Relaxed point defects in La3InTe6 (Pnnm)

Each is one defect in a periodic cell, named by the atoms that it adds and removes. Nearby atoms may have rearranged, and its site needn't be the most stable one. Unless it was free, the lattice is the bulk crystal's, which may come from another functional.

La in place of one Te atom (In12La37Te71, charge +3), loosely relaxed in r2SCAN:
120
Lattice="0 0 13.4718 15.6473 0 0 0 19.1841 0" pbc="T T T"
Te 7.518 1.895 0.002
La 3.884 2.024 0.004
Te 3.103 9.238 0.018
In 0.264 9.511 0.005
Te 2.759 13.77 0.02
La 8.374 13.937 0.036
La 4.871 16.478 0.014
Te 1.699 16.993 0.008
La 11.731 17.134 0.012
Te 8.181 17.228 0.009
In 15.609 19.139 0.018
Te 6.162 11.371 0.059
La 8.5 9.356 0.172
Te 6.228 7.367 1.876
Te 9.536 11.789 2.139
Te 10.797 0.372 2.238
Te 1.515 1.592 2.245
La 15.142 4.228 2.235
Te 9.659 4.887 2.155
La 3.092 6.781 2.226
Te 15.384 7.612 2.214
Te 0.248 11.519 2.205
Te 14.14 17.546 2.244
Te 5.022 4.054 2.277
La 12.069 7.424 2.343
La 3.852 11.722 2.277
La 12.624 12.366 2.259
Te 6.023 14.518 2.282
La 0.552 14.907 2.251
Te 10.619 15.117 2.276
Te 4.872 18.862 2.257
In 7.837 19.152 2.281
In 7.512 9.74 3.048
La 7.213 5.308 4.421
Te 9.454 7.847 4.384
In 15.641 19.161 4.449
La 3.882 2.018 4.51
Te 7.517 2.011 4.473
Te 13.95 2.163 4.489
La 10.776 2.757 4.468
Te 1.834 4.856 4.483
Te 12.959 5.376 4.535
Te 2.989 9.239 4.452
In 0.034 9.595 4.492
Te 12.711 9.925 4.485
Te 2.737 13.763 4.519
La 8.429 13.95 4.476
Te 13.846 14.32 4.496
La 4.87 16.488 4.516
Te 1.694 16.989 4.514
Te 8.182 17.249 4.529
La 11.759 17.173 4.507
Te 6.176 11.482 4.69
In 8.241 9.369 6.55
In 7.86 0.073 6.744
Te 10.812 0.384 6.745
Te 5.05 4.203 6.727
La 15.163 4.216 6.735
Te 9.621 4.763 6.706
La 2.983 6.86 6.73
Te 6.204 7.483 6.696
La 11.912 7.535 6.685
Te 15.363 7.618 6.736
La 12.697 12.348 6.742
Te 1.518 1.588 6.753
Te 0.313 11.551 6.76
La 3.704 11.626 6.758
Te 9.507 11.815 6.751
Te 6.034 14.506 6.756
La 0.545 14.919 6.767
Te 10.619 15.023 6.754
Te 14.134 17.556 6.764
Te 4.903 18.891 6.762
Te 12.941 5.389 8.891
Te 9.454 7.82 8.874
Te 6.177 11.453 8.864
Te 7.513 2.013 9.007
La 3.886 2.053 8.97
Te 13.947 2.167 8.988
La 10.775 2.771 8.988
Te 1.84 4.885 8.998
La 7.232 5.3 8.971
Te 3.003 9.241 9.033
In 0.027 9.586 8.998
Te 12.691 9.909 8.97
Te 2.748 13.744 9.024
La 8.401 13.947 9.019
Te 13.822 14.282 9.032
La 4.87 16.475 8.997
Te 1.699 16.983 9.01
La 11.762 17.139 9.002
Te 8.189 17.246 8.972
In 0.004 19.168 9.011
In 7.737 9.639 10.172
La 12.04 7.418 11.09
Te 10.797 0.362 11.224
Te 1.523 1.604 11.222
Te 5.033 4.164 11.199
La 15.142 4.235 11.222
Te 15.374 7.605 11.247
Te 6.027 14.51 11.241
Te 10.609 14.988 11.247
Te 14.132 17.542 11.248
Te 4.875 18.88 11.231
In 7.84 19.15 11.21
Te 9.655 4.903 11.285
La 3.083 6.842 11.251
Te 0.206 11.505 11.292
La 3.891 11.706 11.262
Te 9.384 11.66 11.296
La 12.594 12.279 11.25
La 0.544 14.894 11.255
Te 6.379 7.541 11.422
Te 13.961 2.175 13.464
La 10.805 2.738 13.461
Te 1.847 4.852 13.46
La 7.178 5.055 13.462
Te 12.91 5.405 13.45
Te 12.019 9.668 13.453
Te 13.812 14.276 13.47

La in place of one Te atom (In12La37Te71, charge +5), relaxed in r2SCAN:
120
Lattice="0 0 13.4718 15.6473 0 0 0 19.1841 0" pbc="T T T"
Te 7.521 1.921 0.004
Te 13.97 2.171 -0.001
La 10.82 2.713 0.001
Te 1.859 4.88 -0.001
La 7.245 5.066 0
Te 12.926 5.391 0
Te 3.135 9.245 0.001
In 0.294 9.516 0
Te 11.947 9.669 -0.001
Te 6.155 11.395 0.002
Te 2.751 13.773 0.002
La 8.312 13.95 0
Te 13.793 14.239 0.002
La 4.855 16.504 -0.001
Te 1.685 16.991 0.002
La 11.734 17.109 0.001
Te 8.172 17.224 0
In 15.596 19.129 0.001
Te 6.423 7.576 2.011
Te 10.795 0.34 2.239
Te 1.531 1.597 2.249
Te 5.057 4.2 2.25
La 15.161 4.215 2.242
Te 9.675 4.879 2.171
La 3.071 6.844 2.24
Te 15.386 7.61 2.212
Te 0.221 11.506 2.196
La 3.849 11.737 2.248
La 0.532 14.899 2.23
Te 10.583 14.953 2.228
Te 14.111 17.528 2.233
Te 4.873 18.9 2.246
Te 9.356 11.656 2.273
La 12.609 12.285 2.252
Te 5.998 14.524 2.259
In 7.836 19.155 2.266
La 12.08 7.391 2.354
In 7.672 9.642 3.394
Te 3.011 9.246 4.45
Te 7.514 2.013 4.467
La 3.891 2.062 4.498
Te 13.955 2.158 4.487
La 10.786 2.74 4.477
Te 1.849 4.881 4.475
La 7.249 5.281 4.481
Te 9.488 7.785 4.521
In 0.034 9.587 4.481
Te 12.695 9.901 4.489
Te 2.728 13.76 4.488
La 8.377 13.983 4.491
Te 13.815 14.278 4.461
La 4.853 16.513 4.494
Te 1.681 16.981 4.484
La 11.748 17.132 4.485
Te 8.177 17.255 4.51
In 0.001 19.163 4.476
Te 12.964 5.37 4.551
Te 6.148 11.498 4.652
In 7.858 0.081 6.736
Te 10.809 0.366 6.736
Te 1.534 1.588 6.737
Te 5.058 4.216 6.738
La 15.176 4.204 6.737
Te 9.653 4.756 6.735
La 2.99 6.864 6.736
Te 6.218 7.48 6.735
La 11.977 7.531 6.729
Te 15.379 7.617 6.735
In 8.261 9.361 6.734
Te 0.297 11.543 6.738
La 3.659 11.629 6.736
Te 9.498 11.824 6.738
La 12.689 12.338 6.739
Te 5.99 14.503 6.734
La 0.528 14.922 6.74
Te 10.608 15.011 6.733
Te 14.113 17.546 6.737
Te 4.901 18.911 6.737
Te 6.146 11.505 8.815
Te 12.962 5.372 8.912
Te 7.516 2.013 9.009
La 3.893 2.062 8.974
Te 13.956 2.16 8.989
La 10.787 2.741 8.997
Te 1.85 4.883 8.998
La 7.249 5.283 8.99
Te 9.489 7.787 8.952
Te 3.012 9.244 9.023
In 0.034 9.588 8.993
Te 12.696 9.898 8.982
Te 2.728 13.76 8.991
La 8.377 13.986 8.98
Te 13.812 14.279 9.017
La 4.854 16.51 8.975
Te 1.681 16.982 8.993
La 11.75 17.133 8.989
Te 8.178 17.255 8.958
In 0.002 19.166 8.997
In 7.667 9.642 10.069
La 12.079 7.384 11.12
Te 10.794 0.341 11.231
Te 1.532 1.598 11.222
Te 5.057 4.201 11.224
La 15.164 4.219 11.23
La 3.073 6.845 11.233
La 3.849 11.733 11.222
Te 9.354 11.654 11.195
La 12.607 12.284 11.225
Te 5.999 14.523 11.216
La 0.532 14.9 11.245
Te 10.581 14.954 11.242
Te 14.113 17.528 11.242
Te 4.875 18.898 11.226
In 7.837 19.154 11.207
Te 9.674 4.879 11.298
Te 15.388 7.608 11.257
Te 0.217 11.507 11.28
Te 6.425 7.577 11.46
La 3.866 2.043 13.468
La 8.544 9.508 13.467

La in place of one Te atom (In12La37Te71, charge +2, atomic moments summing to 0.6 μB), relaxed in r2SCAN:
120
Lattice="0 0 13.4718 15.6473 0 0 0 19.1841 0" pbc="T T T"
Te 14.058 2.224 0.049
Te 1.766 4.879 0.048
Te 12.877 5.469 0.023
Te 2.981 9.254 0.036
In 0.03 9.637 0.049
Te 12.719 9.969 0.042
Te 2.801 13.798 0.015
Te 13.854 14.352 0.044
Te 1.725 17.059 0.04
La 3.509 1.951 0.13
La 8.42 13.833 0.082
La 4.899 16.49 0.102
La 11.693 17.118 0.075
La 10.997 2.744 0.178
La 7.194 5.498 0.172
Te 8.192 17.177 0.405
In 7.842 9.614 1.452
In 7.838 1.313 1.728
Te 5.048 4.123 2.227
La 3.864 11.671 2.243
Te 4.965 18.997 2.223
Te 10.805 0.388 2.32
La 15.075 4.324 2.33
Te 9.541 4.644 2.286
La 2.988 6.855 2.29
La 11.819 7.579 2.266
Te 15.345 7.649 2.283
Te 0.352 11.587 2.289
Te 9.504 11.672 2.316
La 12.706 12.344 2.287
Te 6.019 14.422 2.301
La 0.609 14.924 2.283
Te 10.645 14.962 2.315
Te 14.12 17.546 2.286
Te 1.401 1.648 2.417
Te 6.16 7.579 2.396
Te 8.202 17.138 4.384
La 3.885 2.063 4.515
Te 7.469 2.063 4.506
Te 12.854 5.452 4.528
Te 9.454 7.811 4.459
Te 2.964 9.264 4.523
In 0.013 9.6 4.533
Te 12.705 9.935 4.525
Te 6.217 11.344 4.451
Te 2.804 13.8 4.508
Te 13.88 14.36 4.525
La 4.952 16.507 4.492
Te 1.735 17.05 4.528
La 11.68 17.119 4.534
In 15.558 19.148 4.495
Te 13.932 2.221 4.591
La 10.779 2.748 4.574
Te 1.805 4.887 4.55
La 7.218 5.347 4.592
La 8.418 13.837 4.579
In 7.825 9.582 5.917
In 7.827 19.067 6.44
La 3.859 11.672 6.727
Te 10.742 0.309 6.791
Te 1.507 1.662 6.777
Te 4.983 4.214 6.796
La 15.066 4.318 6.813
Te 9.642 4.766 6.817
La 2.983 6.892 6.78
Te 6.191 7.513 6.836
La 11.786 7.551 6.768
Te 15.322 7.636 6.799
Te 0.347 11.579 6.768
Te 9.517 11.615 6.798
La 12.71 12.333 6.754
Te 5.998 14.429 6.767
La 0.604 14.926 6.759
Te 10.67 14.937 6.775
Te 14.123 17.546 6.768
Te 4.892 18.867 6.772
Te 7.493 1.974 8.702
Te 8.236 16.972 8.66
In 0.007 0.038 8.829
La 3.858 2.063 9.01
Te 13.908 2.186 9.03
La 10.755 2.723 9.035
La 7.215 5.289 9.01
Te 2.969 9.268 9.033
In 0.017 9.622 9.021
Te 12.701 9.965 9.017
Te 6.198 11.338 8.971
La 8.432 13.74 9.012
Te 2.784 13.774 9.019
Te 13.863 14.349 9.021
La 4.853 16.409 8.986
Te 1.696 17.031 9.035
La 11.737 17.069 9.012
Te 1.84 4.878 9.057
Te 12.813 5.438 9.08
Te 9.466 7.738 9.07
In 7.827 9.573 10.431
Te 1.447 1.609 11.181
La 3.845 11.66 11.238
In 7.915 17.818 11.221
La 15.081 4.309 11.252
La 2.969 6.88 11.282
Te 6.148 7.466 11.274
La 11.889 7.664 11.263
Te 15.358 7.654 11.27
Te 0.329 11.588 11.266
Te 9.494 11.649 11.315
La 12.672 12.369 11.261
Te 6.097 14.566 11.28
La 0.576 14.93 11.274
Te 10.585 15.019 11.281
Te 14.071 17.562 11.26
Te 4.899 18.898 11.292
Te 10.585 0.397 11.384
Te 9.365 4.41 11.448
Te 5.111 3.975 11.467
La 7.464 1.723 11.741
Te 9.469 7.845 13.439
Te 6.218 11.346 13.414
In 15.433 19.022 13.44

In in place of one Te atom (In13La36Te71, charge +1), relaxed in r2SCAN:
120
Lattice="0 0 13.4718 15.6473 0 0 0 19.1841 0" pbc="T T T"
La 3.57 2.054 0.016
Te 13.995 2.208 0.016
Te 1.708 4.88 0.001
La 7.137 5.353 0.006
Te 2.961 9.252 0.006
In 0 9.599 0.019
Te 12.679 9.932 0.004
Te 6.346 11.206 0.008
Te 2.851 13.744 0.022
La 8.44 13.855 0.033
Te 13.896 14.329 0.008
La 4.928 16.446 0.005
Te 1.75 17.008 0.026
La 11.773 17.078 0.01
Te 8.208 17.178 0.052
Te 10.726 0.353 2.164
Te 4.979 4.13 2.19
Te 9.514 4.638 2.15
La 11.694 7.566 2.242
In 7.867 9.556 2.245
Te 4.947 18.903 2.207
Te 1.435 1.592 2.343
La 15.038 4.302 2.276
La 2.911 6.852 2.251
Te 6.074 7.426 2.257
Te 15.285 7.639 2.257
Te 0.358 11.558 2.262
La 3.954 11.625 2.252
Te 9.562 11.759 2.259
La 12.738 12.339 2.257
Te 6.063 14.436 2.279
La 0.62 14.892 2.256
Te 10.665 15.006 2.285
Te 14.144 17.554 2.251
In 7.879 18.853 2.443
Te 7.485 1.937 4.409
La 3.878 2.059 4.481
Te 13.889 2.183 4.504
La 10.74 2.757 4.476
Te 1.774 4.855 4.493
La 7.195 5.282 4.457
Te 12.787 5.455 4.471
Te 9.298 7.931 4.457
Te 2.966 9.258 4.495
In 0.001 9.594 4.508
Te 12.681 9.935 4.497
Te 6.342 11.214 4.512
Te 2.839 13.749 4.496
La 8.445 13.829 4.519
Te 13.897 14.349 4.504
La 4.889 16.433 4.509
Te 1.727 17.015 4.492
La 11.784 17.125 4.499
In 0.024 0.034 4.642
Te 8.201 17.136 4.646
In 7.818 0.123 6.714
Te 10.802 0.337 6.71
Te 1.476 1.658 6.746
Te 4.988 4.151 6.725
La 15.021 4.326 6.723
Te 9.588 4.77 6.698
La 2.924 6.858 6.731
Te 6.104 7.392 6.71
La 11.678 7.571 6.731
Te 15.284 7.642 6.746
In 7.748 9.631 6.745
Te 0.362 11.561 6.749
La 3.937 11.644 6.745
La 12.746 12.336 6.745
Te 10.684 15.001 6.749
Te 14.177 17.542 6.748
Te 4.858 18.856 6.739
Te 9.567 11.74 6.764
Te 6.047 14.45 6.774
La 0.64 14.897 6.751
Te 7.488 2.018 8.885
Te 13.908 2.214 8.929
La 10.739 2.743 8.947
In 15.634 0.012 8.995
La 3.872 2.034 8.991
Te 1.781 4.863 8.979
La 7.206 5.304 8.954
Te 12.773 5.46 8.988
Te 9.308 7.939 9.012
Te 2.97 9.26 8.985
In 0.001 9.605 8.996
Te 12.681 9.938 8.989
Te 6.347 11.226 8.987
Te 2.861 13.761 8.996
La 8.448 13.869 8.999
Te 13.9 14.346 8.995
La 4.93 16.488 9.021
Te 1.756 17.027 8.996
La 11.794 17.127 8.983
Te 8.197 17.243 8.953
In 8.232 19.128 11.101
Te 11.097 0.366 11.196
Te 1.397 1.652 11.159
La 15.022 4.316 11.192
La 2.898 6.864 11.229
Te 6.068 7.413 11.2
La 11.703 7.577 11.23
Te 15.286 7.645 11.225
In 7.834 9.579 11.215
Te 0.361 11.556 11.239
La 3.954 11.634 11.242
Te 9.559 11.771 11.243
La 12.735 12.344 11.233
Te 6.073 14.446 11.239
La 0.66 14.871 11.238
Te 10.651 15.032 11.225
Te 14.22 17.478 11.234
Te 5.009 4.099 11.259
Te 9.472 4.59 11.288
Te 4.829 18.977 11.356
In 6.847 1.706 12.792
La 10.9 2.766 13.438
Te 12.822 5.456 13.465
Te 9.288 7.942 13.46
In 15.506 19.052 13.47

In in place of one Te atom (In13La36Te71, charge +3), relaxed in r2SCAN:
120
Lattice="0 0 13.4718 15.6473 0 0 0 19.1841 0" pbc="T T T"
Te 7.49 1.953 0
La 10.769 2.728 0
Te 1.804 4.845 -0.001
La 7.213 5.18 0.001
In 8.449 9.147 0.036
In 15.609 19.146 0.033
Te 10.787 0.336 2.237
Te 1.494 1.6 2.249
Te 5.015 4.174 2.232
La 15.098 4.244 2.243
Te 9.633 4.866 2.183
La 2.987 6.841 2.234
Te 6.253 7.474 2.162
Te 15.327 7.598 2.244
Te 0.302 11.516 2.221
Te 9.465 11.623 2.213
La 3.896 11.653 2.219
La 12.681 12.308 2.238
Te 6.026 14.453 2.241
La 0.575 14.882 2.232
Te 10.621 14.955 2.226
Te 14.14 17.531 2.24
Te 4.865 18.851 2.243
In 7.827 19.157 2.239
La 11.926 7.501 2.308
In 7.738 9.62 3.19
La 3.882 2.033 4.486
Te 7.496 1.974 4.471
Te 13.93 2.169 4.489
La 10.757 2.741 4.467
Te 1.813 4.847 4.482
La 7.22 5.254 4.485
Te 12.883 5.412 4.502
Te 2.999 9.231 4.47
In 0.033 9.584 4.477
Te 12.694 9.911 4.497
Te 2.782 13.744 4.469
La 8.42 13.925 4.466
Te 13.844 14.31 4.475
La 4.887 16.455 4.489
Te 1.711 16.986 4.478
La 11.754 17.13 4.48
Te 8.187 17.226 4.483
In 15.641 19.164 4.521
Te 9.431 7.809 4.564
Te 6.215 11.408 4.615
In 7.845 0.017 6.73
Te 10.791 0.356 6.732
Te 1.505 1.602 6.738
Te 5.014 4.175 6.735
La 15.108 4.245 6.74
Te 9.634 4.729 6.736
La 2.956 6.84 6.735
Te 6.161 7.43 6.731
La 11.91 7.535 6.743
Te 15.35 7.62 6.734
Te 0.322 11.54 6.729
La 3.73 11.63 6.725
Te 9.526 11.79 6.723
La 12.716 12.341 6.736
Te 6.03 14.463 6.733
La 0.572 14.907 6.729
Te 10.635 14.999 6.725
Te 14.137 17.543 6.734
Te 4.885 18.866 6.731
In 8.094 9.426 6.79
Te 6.23 11.39 8.833
Te 9.42 7.821 8.948
La 3.882 2.031 8.981
Te 7.496 1.973 8.995
Te 13.929 2.166 8.979
La 10.757 2.741 9.005
Te 1.811 4.843 8.984
La 7.22 5.252 8.982
Te 12.881 5.413 8.972
Te 2.997 9.237 8.991
In 0.034 9.59 8.983
Te 12.696 9.912 8.973
Te 2.78 13.746 8.984
La 8.424 13.927 8.987
Te 13.844 14.312 8.989
La 4.889 16.457 8.972
Te 1.712 16.988 8.979
La 11.757 17.13 8.981
Te 8.186 17.23 8.973
In 15.644 19.166 9.016
In 7.706 9.637 10.375
Te 10.788 0.337 11.228
Te 1.494 1.602 11.225
Te 5.015 4.168 11.239
La 15.098 4.246 11.225
La 2.978 6.838 11.23
La 11.928 7.509 11.171
Te 15.323 7.598 11.215
Te 0.3 11.521 11.239
Te 9.471 11.646 11.245
La 3.891 11.656 11.228
La 12.682 12.312 11.227
Te 6.026 14.449 11.217
La 0.575 14.887 11.225
Te 10.622 14.964 11.233
Te 14.137 17.535 11.233
Te 4.866 18.852 11.223
In 7.827 19.158 11.223
Te 9.631 4.866 11.288
Te 6.232 7.447 11.3
La 3.867 2.02 13.47
Te 13.931 2.179 13.468
Te 12.845 5.445 13.469
Te 2.965 9.241 13.466
In 0.002 9.545 13.465
Te 12.549 9.835 13.469
Te 6.281 11.217 13.453
Te 2.809 13.745 13.46
La 8.36 13.85 13.466
Te 13.842 14.295 13.467
La 4.887 16.451 13.463
Te 1.709 16.988 13.467
La 11.745 17.113 13.47
Te 8.181 17.205 13.465

In in place of one Te atom (In13La36Te71, charge -1), relaxed in r2SCAN:
120
Lattice="0 0 13.4718 15.6473 0 0 0 19.1841 0" pbc="T T T"
In 6.951 1.593 0.045
Te 1.709 4.876 0.001
Te 12.796 5.432 0.002
Te 9.281 7.93 0.003
Te 2.957 9.243 0.001
In 0.004 9.592 0
Te 6.345 11.195 0
Te 2.87 13.747 0.002
Te 13.898 14.324 -0.001
Te 1.765 16.979 0.002
La 11.729 17.093 0.001
In 8.04 0.052 2.235
Te 4.981 4.135 2.212
Te 9.473 4.575 2.151
La 11.685 7.56 2.239
Te 0.362 11.55 2.249
La 3.95 11.636 2.24
La 12.737 12.338 2.249
La 0.657 14.877 2.243
Te 14.212 17.486 2.237
Te 4.799 18.923 2.18
Te 11.036 0.354 2.256
Te 1.408 1.64 2.317
La 15.013 4.297 2.273
La 2.908 6.841 2.25
Te 6.076 7.409 2.268
Te 15.278 7.636 2.251
In 7.82 9.585 2.263
Te 9.557 11.763 2.267
Te 6.049 14.409 2.254
Te 10.682 14.991 2.274
La 4.921 16.5 4.445
In 15.622 0.002 4.516
La 3.892 2.033 4.472
Te 13.899 2.208 4.543
La 10.713 2.718 4.496
Te 1.765 4.854 4.494
La 7.201 5.265 4.497
Te 12.769 5.453 4.472
Te 9.302 7.923 4.466
Te 2.966 9.253 4.49
In 15.645 9.592 4.496
Te 12.679 9.932 4.492
Te 6.347 11.23 4.498
Te 2.854 13.751 4.491
La 8.43 13.909 4.487
Te 13.907 14.339 4.491
Te 1.734 17.013 4.492
La 11.782 17.141 4.477
Te 8.188 17.277 4.455
Te 7.474 2.001 4.558
In 7.82 0.05 6.744
Te 10.807 0.319 6.733
Te 1.479 1.645 6.735
Te 4.97 4.164 6.739
La 15.026 4.316 6.734
Te 9.608 4.779 6.734
La 2.93 6.846 6.736
Te 6.109 7.396 6.734
La 11.685 7.557 6.747
Te 15.284 7.633 6.734
In 7.78 9.621 6.735
Te 0.355 11.56 6.735
La 3.946 11.651 6.729
Te 9.551 11.78 6.737
La 12.723 12.353 6.734
Te 6.06 14.5 6.738
La 0.644 14.898 6.734
Te 10.657 15.038 6.733
Te 14.171 17.536 6.733
Te 4.845 18.857 6.736
In 15.622 0.002 8.946
Te 7.478 2.001 8.934
Te 13.9 2.21 8.932
La 3.892 2.029 8.996
La 10.718 2.717 8.973
Te 1.768 4.85 8.975
La 7.205 5.265 8.972
Te 12.774 5.453 8.998
Te 9.297 7.926 9.006
Te 2.966 9.256 8.978
In -0.001 9.599 8.976
Te 12.679 9.934 8.982
Te 6.345 11.231 8.968
Te 2.853 13.749 8.978
La 8.435 13.906 8.987
Te 13.906 14.339 8.976
La 4.917 16.499 9.02
Te 1.731 17.01 8.981
La 11.78 17.14 8.99
Te 8.188 17.279 9.022
Te 11.017 0.349 11.211
Te 1.408 1.64 11.153
La 15.02 4.305 11.194
La 2.908 6.841 11.222
Te 6.078 7.408 11.192
La 11.671 7.548 11.24
Te 15.279 7.641 11.219
In 7.815 9.589 11.208
Te 0.363 11.552 11.222
La 3.947 11.64 11.232
Te 9.56 11.76 11.209
La 12.738 12.337 11.219
Te 6.049 14.407 11.214
La 0.655 14.879 11.229
Te 10.685 14.989 11.193
Te 14.204 17.49 11.23
In 8.014 0.054 11.262
Te 4.981 4.135 11.26
Te 9.49 4.593 11.309
Te 4.8 18.91 11.282
La 3.61 2.044 13.467
Te 13.998 2.201 13.464
La 10.887 2.684 13.468
La 7.126 5.324 13.469
Te 12.676 9.925 13.47
La 8.446 13.844 13.47
La 5.018 16.52 13.467
Te 8.257 17.046 13.466
In 15.576 19.078 13.467

In in place of one Te atom (In13La36Te71, charge +2, atomic moments summing to 0.6 μB), relaxed in r2SCAN:
120
Lattice="0 0 13.4718 15.6473 0 0 0 19.1841 0" pbc="T T T"
La 3.625 2.014 0.02
La 7.192 5.433 0.028
Te 2.962 9.252 0.007
In 0.005 9.612 0.018
Te 12.695 9.948 0.008
Te 2.832 13.741 0.008
La 8.443 13.813 0.04
Te 13.884 14.35 0.009
La 4.891 16.39 0.015
Te 1.739 17.016 0.016
La 11.758 17.101 0.024
Te 8.198 17.125 0.175
In 15.549 19.096 0.158
Te 10.69 0.38 2.185
Te 5.041 4.07 2.157
Te 9.529 4.669 2.182
La 2.913 6.837 2.244
La 11.698 7.569 2.233
Te 15.294 7.637 2.249
In 7.829 9.587 2.175
La 3.938 11.629 2.245
Te 4.96 18.912 2.193
Te 1.442 1.596 2.316
La 15.04 4.308 2.258
Te 6.068 7.433 2.28
Te 0.362 11.567 2.264
Te 9.577 11.743 2.277
La 12.749 12.34 2.257
Te 6.051 14.412 2.283
La 0.615 14.903 2.252
Te 10.665 15 2.29
Te 14.121 17.558 2.282
In 7.851 18.972 2.517
Te 7.471 1.956 4.511
La 3.869 2.062 4.494
Te 13.9 2.18 4.494
La 10.747 2.773 4.494
Te 1.776 4.843 4.485
La 7.197 5.303 4.482
Te 12.801 5.449 4.47
Te 9.305 7.937 4.459
Te 2.958 9.252 4.489
In 15.644 9.591 4.502
Te 12.685 9.928 4.492
Te 6.341 11.209 4.487
Te 2.832 13.756 4.492
La 8.447 13.815 4.52
Te 13.892 14.359 4.501
La 4.893 16.418 4.508
Te 1.732 17.031 4.488
La 11.769 17.112 4.521
Te 8.198 17.131 4.626
In -0.001 0.016 4.73
In 7.797 9.597 6.61
In 7.82 0.03 6.743
Te 10.759 0.34 6.745
Te 4.973 4.166 6.728
La 15.027 4.313 6.731
Te 9.588 4.766 6.721
La 2.912 6.861 6.73
Te 6.09 7.411 6.721
La 11.699 7.563 6.729
Te 15.287 7.631 6.743
Te 0.362 11.562 6.739
La 3.928 11.636 6.734
La 12.75 12.338 6.739
La 0.626 14.901 6.742
Te 1.487 1.651 6.768
Te 9.576 11.727 6.76
Te 6.039 14.414 6.758
Te 10.678 14.995 6.762
Te 14.149 17.549 6.776
Te 4.89 18.854 6.757
La 7.192 5.341 8.945
Te 8.195 17.145 8.908
La 3.889 2.026 8.991
Te 7.44 2.067 8.988
Te 13.903 2.195 8.953
La 10.74 2.744 8.971
Te 1.802 4.851 8.99
Te 12.784 5.456 8.998
Te 9.318 7.942 8.992
Te 2.966 9.26 8.98
In 0.005 9.609 8.984
Te 12.689 9.95 8.981
Te 6.342 11.211 8.964
Te 2.832 13.746 8.991
La 8.448 13.822 8.996
Te 13.884 14.361 8.993
La 4.877 16.419 9.01
Te 1.721 17.019 8.981
La 11.767 17.129 9.016
In 15.605 19.176 9.108
In 7.817 9.587 11.081
Te 1.449 1.631 11.193
La 15.039 4.313 11.192
La 2.885 6.885 11.232
Te 6.059 7.425 11.208
La 11.736 7.638 11.221
Te 15.293 7.649 11.222
Te 0.36 11.562 11.233
La 3.948 11.632 11.229
La 12.738 12.352 11.232
Te 6.079 14.429 11.246
La 0.624 14.896 11.235
Te 10.634 15.027 11.247
Te 10.8 0.375 11.268
Te 5.033 4.069 11.322
Te 9.53 4.705 11.252
Te 9.566 11.746 11.25
Te 14.16 17.546 11.269
In 7.865 18.635 11.269
Te 4.842 18.843 11.286
In 7.567 2.256 12.036
Te 12.842 5.485 13.449
Te 13.982 2.203 13.464
La 10.908 2.814 13.461
Te 1.739 4.851 13.464
Te 9.307 7.979 13.451
Te 6.342 11.196 13.47

In in place of one La atom (In13La35Te72, charge -2), relaxed in r2SCAN:
120
Lattice="0 0 13.4718 15.6473 0 0 0 19.1841 0" pbc="T T T"
Te 7.355 1.935 0.002
Te 13.84 2.181 0.004
Te 1.776 4.84 0
Te 9.304 7.978 0
In 15.639 9.59 0.001
Te 12.683 9.955 0
Te 2.829 13.753 0
La 8.432 13.883 0.001
Te 13.879 14.35 0
Te 1.713 17.038 0.002
Te 8.155 17.184 -0.001
La 11.755 17.179 0.001
In 7.872 0.019 2.226
Te 4.996 4.154 2.25
La 15.008 4.274 2.218
La 2.93 6.836 2.246
Te 6.097 7.398 2.226
La 11.709 7.525 2.234
In 7.827 9.579 2.244
Te 0.355 11.566 2.245
La 3.951 11.633 2.242
La 12.721 12.342 2.247
Te 6.042 14.429 2.245
La 0.614 14.909 2.241
Te 10.658 15.016 2.241
Te 14.167 17.551 2.25
Te 10.795 0.247 2.284
Te 1.504 1.635 2.263
Te 9.587 4.809 2.271
Te 15.308 7.64 2.26
Te 9.542 11.776 2.251
Te 4.873 18.826 2.263
La 10.733 2.74 4.411
La 3.89 2.036 4.491
Te 7.463 1.958 4.501
Te 13.917 2.184 4.495
Te 1.763 4.848 4.484
La 7.232 5.3 4.485
Te 12.824 5.436 4.495
Te 9.299 7.97 4.507
Te 2.974 9.255 4.494
In 0.004 9.59 4.49
Te 12.681 9.935 4.492
Te 6.342 11.223 4.488
Te 2.829 13.737 4.494
La 8.432 13.894 4.49
Te 13.889 14.328 4.493
La 4.898 16.436 4.492
Te 1.727 16.999 4.497
La 11.762 17.145 4.486
Te 8.149 17.203 4.494
In 15.635 19.18 4.46
In 7.839 0 6.736
Te 10.787 0.346 6.732
Te 1.484 1.617 6.735
Te 4.987 4.15 6.737
La 15.036 4.281 6.735
Te 9.613 4.727 6.734
La 2.924 6.835 6.736
Te 6.091 7.411 6.729
La 11.699 7.536 6.737
Te 15.297 7.625 6.737
In 7.868 9.566 6.725
Te 0.36 11.551 6.739
La 3.961 11.627 6.74
Te 9.549 11.792 6.736
La 12.722 12.339 6.736
Te 6.046 14.42 6.736
La 0.612 14.89 6.737
Te 10.658 15.027 6.736
Te 14.167 17.552 6.733
Te 4.854 18.836 6.738
La 3.893 2.032 8.976
Te 7.46 1.96 8.976
Te 13.917 2.185 8.976
Te 1.761 4.847 8.986
La 7.229 5.305 8.98
Te 12.823 5.436 8.975
Te 9.298 7.976 8.959
Te 2.974 9.253 8.98
In 0.003 9.59 8.985
Te 12.681 9.935 8.98
Te 6.345 11.224 8.983
Te 2.828 13.74 8.985
La 8.432 13.894 8.983
Te 13.886 14.334 8.98
La 4.898 16.435 8.978
Te 1.727 17.001 8.978
La 11.753 17.149 8.981
Te 8.148 17.205 8.977
In 15.634 19.18 8.997
La 10.733 2.74 9.059
In 7.877 0.023 11.25
Te 10.8 0.249 11.189
Te 1.506 1.639 11.203
Te 4.994 4.153 11.222
Te 9.584 4.814 11.191
La 2.929 6.834 11.226
Te 6.096 7.399 11.238
La 11.705 7.529 11.237
Te 15.304 7.64 11.211
In 7.823 9.583 11.217
Te 0.355 11.566 11.23
La 3.952 11.634 11.226
Te 9.543 11.776 11.225
La 12.722 12.343 11.225
Te 6.043 14.429 11.23
La 0.614 14.91 11.233
Te 10.657 15.017 11.229
Te 14.17 17.552 11.219
Te 4.874 18.826 11.21
La 15.007 4.275 11.255
In 0.003 0.081 13.454
La 3.902 2.02 13.469
In 10.628 2.711 13.465
La 7.277 5.268 13.467
Te 12.901 5.553 13.469
Te 2.963 9.251 13.47
Te 6.336 11.223 13.47
La 4.891 16.452 13.47
